Relaxed surfaces of IrBe (Pm-3m)

Miller indices refer to the conventional cell with roughly a = 2.8 Å. A slab's termination, or an adsorbate's site, needn't be the most stable one. Unless it was free, the lattice is the bulk crystal's, which may come from another functional.

A (110) slab with H added as an adsorbate (Be16HIr16), relaxed in RPBE with the first 16 atoms held:
33
Lattice="5.6273 3.9791 0 -5.6273 3.9791 0 0 0 20.2886" pbc="T T F"
Ir 0 0 5.929
Ir -2.814 3.979 5.929
Ir 0 3.979 5.929
Ir 2.814 3.979 5.929
Be -1.407 1.99 6.001
Be 1.407 1.99 6.001
Be -1.407 5.969 6.001
Be 1.407 5.969 6.001
Ir -2.814 1.99 7.929
Ir 0 1.99 7.929
Ir 2.814 1.99 7.929
Be -4.22 3.979 7.869
Be -1.407 3.979 7.869
Be 1.407 3.979 7.869
Be 4.22 3.979 7.869
Ir 0 5.969 7.929
Ir 0.002 0.008 9.86
Be -1.406 1.993 9.907
Ir -2.816 3.987 9.86
Ir 0.005 3.977 9.86
Ir 2.809 3.977 9.86
Be -1.407 5.972 9.907
Be 1.407 5.972 9.92
Be 1.407 1.989 9.965
Ir -2.806 2.002 11.848
Be -4.22 3.99 11.79
Be -1.412 3.999 11.772
Be 1.407 4.002 11.8
Be 4.225 3.999 11.772
Ir -0.008 5.981 11.848
Ir -0.043 2.007 11.92
Ir -2.77 5.986 11.92
H 1.407 2.467 12.887

A (110) slab with H added as an adsorbate (Be16HIr16), relaxed in RPBE with the first 16 atoms held:
33
Lattice="5.6273 3.9791 0 -5.6273 3.9791 0 0 0 20.2886" pbc="T T F"
Ir 0 0 5.929
Ir -2.814 3.979 5.929
Ir 0 3.979 5.929
Ir 2.814 3.979 5.929
Be -1.407 1.99 6.001
Be 1.407 1.99 6.001
Be -1.407 5.969 6.001
Be 1.407 5.969 6.001
Ir -2.814 1.99 7.929
Ir 0 1.99 7.929
Ir 2.814 1.99 7.929
Be -4.22 3.979 7.869
Be -1.407 3.979 7.869
Be 1.407 3.979 7.869
Be 4.22 3.979 7.869
Ir 0 5.969 7.929
Be -1.394 1.968 9.93
Be 1.394 1.968 9.93
Ir -2.805 3.979 9.865
Ir 0 3.988 9.859
Ir 2.805 3.979 9.865
Be -1.413 5.965 9.898
Be 1.413 5.965 9.898
Ir 0 7.953 9.87
Be -1.371 3.971 11.828
Be 1.371 3.971 11.828
Be -4.21 4.068 11.772
Be 4.21 4.068 11.772
Ir 0 6.029 11.84
Ir 0 2.037 11.911
Ir -2.768 5.986 11.853
Ir 2.768 5.986 11.853
H 0 3.13 13.145

A (110) slab with NH2 added as an adsorbate (Be16H2Ir16N), relaxed in RPBE with the first 16 atoms held:
35
Lattice="5.6273 3.9791 0 -5.6273 3.9791 0 0 0 20.2886" pbc="T T F"
Ir 0 0 5.929
Ir -2.814 3.979 5.929
Ir 0 3.979 5.929
Ir 2.814 3.979 5.929
Be -1.407 1.99 6.001
Be 1.407 1.99 6.001
Be -1.407 5.969 6.001
Be 1.407 5.969 6.001
Ir -2.814 1.99 7.929
Ir 0 1.99 7.929
Ir 2.814 1.99 7.929
Be -4.22 3.979 7.869
Be -1.407 3.979 7.869
Be 1.407 3.979 7.869
Be 4.22 3.979 7.869
Ir 0 5.969 7.929
Ir 2.807 3.982 9.826
Be -1.386 2.014 9.937
Be 1.386 2.014 9.934
Ir -5.61 3.978 9.898
Ir -2.836 3.98 9.894
Ir -0.004 3.969 9.861
Be -1.394 5.973 9.877
Be 1.412 5.968 9.897
Be 4.188 3.978 11.704
Be -1.408 3.854 11.774
Be 1.444 3.899 11.762
Ir 0.009 5.858 11.834
Ir 2.789 5.911 11.849
Ir -2.723 5.975 11.812
Ir 0.041 2.003 11.925
Be -4.264 3.921 12.064
N 0.605 0.575 13.453
H 5.451 4.085 13.916
H 1.196 0.986 14.178

A (110) slab with NH2 added as an adsorbate (Be16H2Ir16N), relaxed in RPBE with the first 16 atoms held:
35
Lattice="5.6273 3.9791 0 -5.6273 3.9791 0 0 0 20.2886" pbc="T T F"
Ir 0 0 5.929
Ir -2.814 3.979 5.929
Ir 0 3.979 5.929
Ir 2.814 3.979 5.929
Be -1.407 1.99 6.001
Be 1.407 1.99 6.001
Be -1.407 5.969 6.001
Be 1.407 5.969 6.001
Ir -2.814 1.99 7.929
Ir 0 1.99 7.929
Ir 2.814 1.99 7.929
Be -4.22 3.979 7.869
Be -1.407 3.979 7.869
Be 1.407 3.979 7.869
Be 4.22 3.979 7.869
Ir 0 5.969 7.929
Ir -0.004 3.98 9.834
Ir 2.818 3.978 9.834
Be -1.407 1.99 9.928
Be 1.402 2.005 9.907
Ir -5.608 3.981 9.903
Ir -2.833 3.977 9.903
Be -1.407 5.969 9.921
Be 1.412 5.953 9.907
Ir 2.812 2.076 11.845
Be -1.421 3.97 11.757
Be 1.407 3.979 11.774
Be 4.235 3.988 11.757
Ir 0.002 5.882 11.845
Ir 0.015 2.076 11.854
Ir 2.799 5.883 11.854
Be -4.22 3.979 11.954
N -4.22 3.979 13.577
H -5.051 3.958 14.171
H -3.39 4.001 14.171

A (310) slab with H added as an adsorbate (Be18HIr18), relaxed in RPBE with the first 20 atoms held:
37
Lattice="5.6273 0 0 0 8.8975 0 0 0 21.438" pbc="T T F"
Ir 0 0.053 6.096
Ir 2.814 0.053 6.096
Be 1.407 4.72 6.226
Be 4.22 4.72 6.226
Ir 0 6.415 6.779
Ir 2.814 6.415 6.779
Be 1.407 1.738 6.98
Be 4.22 1.738 6.98
Ir 0 3.553 7.579
Ir 2.814 3.553 7.579
Be 1.407 8.133 7.82
Be 4.22 8.133 7.82
Be 1.407 5.383 8.468
Be 4.22 5.383 8.468
Ir 0 0.94 8.711
Ir 2.814 0.94 8.711
Be 1.407 2.669 9.469
Be 4.22 2.669 9.469
Ir 0 7.118 9.469
Ir 2.814 7.118 9.469
Ir 2.818 4.403 10.228
Ir 5.623 4.403 10.228
Be 1.407 8.845 10.479
Be 4.22 8.851 10.465
Be 1.407 6.124 11.085
Be 4.22 6.082 11.162
Ir 2.816 1.795 11.35
Ir 5.625 1.795 11.35
Be 1.407 3.587 11.939
Be 4.22 3.63 11.983
Ir 2.818 7.827 12.161
Ir 5.623 7.827 12.161
Be 1.407 0.631 12.706
Be 4.22 0.628 12.697
Ir 0.067 5.281 12.89
Ir 2.747 5.281 12.89
H 4.22 5.3 13.903

A (310) slab with H added as an adsorbate (Be18HIr18), relaxed in RPBE with the first 20 atoms held:
37
Lattice="5.6273 0 0 0 8.8975 0 0 0 21.438" pbc="T T F"
Ir 0 0.053 6.096
Ir 2.814 0.053 6.096
Be 1.407 4.72 6.226
Be 4.22 4.72 6.226
Ir 0 6.415 6.779
Ir 2.814 6.415 6.779
Be 1.407 1.738 6.98
Be 4.22 1.738 6.98
Ir 0 3.553 7.579
Ir 2.814 3.553 7.579
Be 1.407 8.133 7.82
Be 4.22 8.133 7.82
Be 1.407 5.383 8.468
Be 4.22 5.383 8.468
Ir 0 0.94 8.711
Ir 2.814 0.94 8.711
Be 1.407 2.669 9.469
Be 4.22 2.669 9.469
Ir 0 7.118 9.469
Ir 2.814 7.118 9.469
Ir 0 4.399 10.231
Ir 2.814 4.416 10.226
Be 1.37 8.822 10.477
Be 4.257 8.822 10.477
Be 1.346 6.138 11.135
Be 4.282 6.138 11.135
Ir 0 1.804 11.349
Ir 2.814 1.781 11.354
Be 1.434 3.597 11.962
Be 4.193 3.597 11.962
Ir 2.814 7.815 12.136
Ir 0 7.863 12.266
Be 1.421 0.634 12.712
Be 4.206 0.634 12.712
Ir 2.814 5.311 12.829
Ir 0 5.216 12.863
H 0 8.164 13.873

A (310) slab with NH2 added as an adsorbate (Be18H2Ir18N), relaxed in RPBE with the first 20 atoms held:
39
Lattice="5.6273 0 0 0 8.8975 0 0 0 21.438" pbc="T T F"
Ir 0 0.053 6.096
Ir 2.814 0.053 6.096
Be 1.407 4.72 6.226
Be 4.22 4.72 6.226
Ir 0 6.415 6.779
Ir 2.814 6.415 6.779
Be 1.407 1.738 6.98
Be 4.22 1.738 6.98
Ir 0 3.553 7.579
Ir 2.814 3.553 7.579
Be 1.407 8.133 7.82
Be 4.22 8.133 7.82
Be 1.407 5.383 8.468
Be 4.22 5.383 8.468
Ir 0 0.94 8.711
Ir 2.814 0.94 8.711
Be 1.407 2.669 9.469
Be 4.22 2.669 9.469
Ir 0 7.118 9.469
Ir 2.814 7.118 9.469
Ir 0.001 4.415 10.25
Ir 2.813 4.415 10.25
Be 1.407 8.842 10.468
Be 4.221 8.843 10.464
Be 4.221 6.158 11.115
Be 1.407 6.09 11.168
Ir 0.008 1.78 11.346
Ir 2.806 1.78 11.347
Be 4.221 3.528 11.932
Be 1.406 3.598 11.951
Ir 0.003 7.844 12.155
Ir 2.811 7.845 12.155
Be 1.406 0.626 12.72
Be 4.221 0.634 12.706
Ir 2.912 5.225 12.915
Ir 5.53 5.225 12.914
N 1.406 5.458 14.358
H 1.405 6.389 14.781
H 1.405 4.74 15.085

A (310) slab with NH2 added as an adsorbate (Be18H2Ir18N), relaxed in RPBE with the first 20 atoms held:
39
Lattice="5.6273 0 0 0 8.8975 0 0 0 21.438" pbc="T T F"
Ir 0 0.053 6.096
Ir 2.814 0.053 6.096
Be 1.407 4.72 6.226
Be 4.22 4.72 6.226
Ir 0 6.415 6.779
Ir 2.814 6.415 6.779
Be 1.407 1.738 6.98
Be 4.22 1.738 6.98
Ir 0 3.553 7.579
Ir 2.814 3.553 7.579
Be 1.407 8.133 7.82
Be 4.22 8.133 7.82
Be 1.407 5.383 8.468
Be 4.22 5.383 8.468
Ir 0 0.94 8.711
Ir 2.814 0.94 8.711
Be 1.407 2.669 9.469
Be 4.22 2.669 9.469
Ir 0 7.118 9.469
Ir 2.814 7.118 9.469
Ir 0 4.393 10.225
Ir 2.814 4.405 10.234
Be 1.379 8.856 10.484
Be 4.248 8.856 10.484
Be 1.361 6.113 11.129
Be 4.267 6.112 11.129
Ir 2.813 1.786 11.273
Ir 0 1.729 11.462
Be 1.369 3.589 11.947
Be 4.259 3.588 11.949
Ir 2.814 7.776 12.072
Ir 0 7.902 12.204
Ir 2.813 5.255 12.833
Ir 0 5.317 12.858
Be 1.63 0.691 13.006
Be 3.998 0.693 13.007
N 2.813 0.966 14.254
H 2.811 1.912 14.646
H 2.813 0.308 15.037

A (310) slab with NH2 added as an adsorbate (Be18H2Ir18N), relaxed in RPBE with the first 20 atoms held:
39
Lattice="5.6273 0 0 0 8.8975 0 0 0 21.438" pbc="T T F"
Ir 0 0.053 6.096
Ir 2.814 0.053 6.096
Be 1.407 4.72 6.226
Be 4.22 4.72 6.226
Ir 0 6.415 6.779
Ir 2.814 6.415 6.779
Be 1.407 1.738 6.98
Be 4.22 1.738 6.98
Ir 0 3.553 7.579
Ir 2.814 3.553 7.579
Be 1.407 8.133 7.82
Be 4.22 8.133 7.82
Be 1.407 5.383 8.468
Be 4.22 5.383 8.468
Ir 0 0.94 8.711
Ir 2.814 0.94 8.711
Be 1.407 2.669 9.469
Be 4.22 2.669 9.469
Ir 0 7.118 9.469
Ir 2.814 7.118 9.469
Ir 0.005 4.402 10.229
Ir 2.809 4.402 10.229
Be 1.407 8.823 10.47
Be 4.22 8.863 10.472
Be 4.22 6.097 11.108
Be 1.407 6.161 11.148
Ir 2.821 1.778 11.354
Ir 5.62 1.778 11.354
Be 1.407 3.582 11.961
Be 4.22 3.587 11.958
Ir 2.849 7.832 12.142
Ir 5.592 7.832 12.142
Be 1.407 0.615 12.644
Ir 0.005 5.272 12.84
Ir 2.808 5.272 12.84
Be 4.22 0.789 12.997
N 4.22 0.258 14.501
H 3.396 8.831 15.005
H 5.045 8.831 15.005
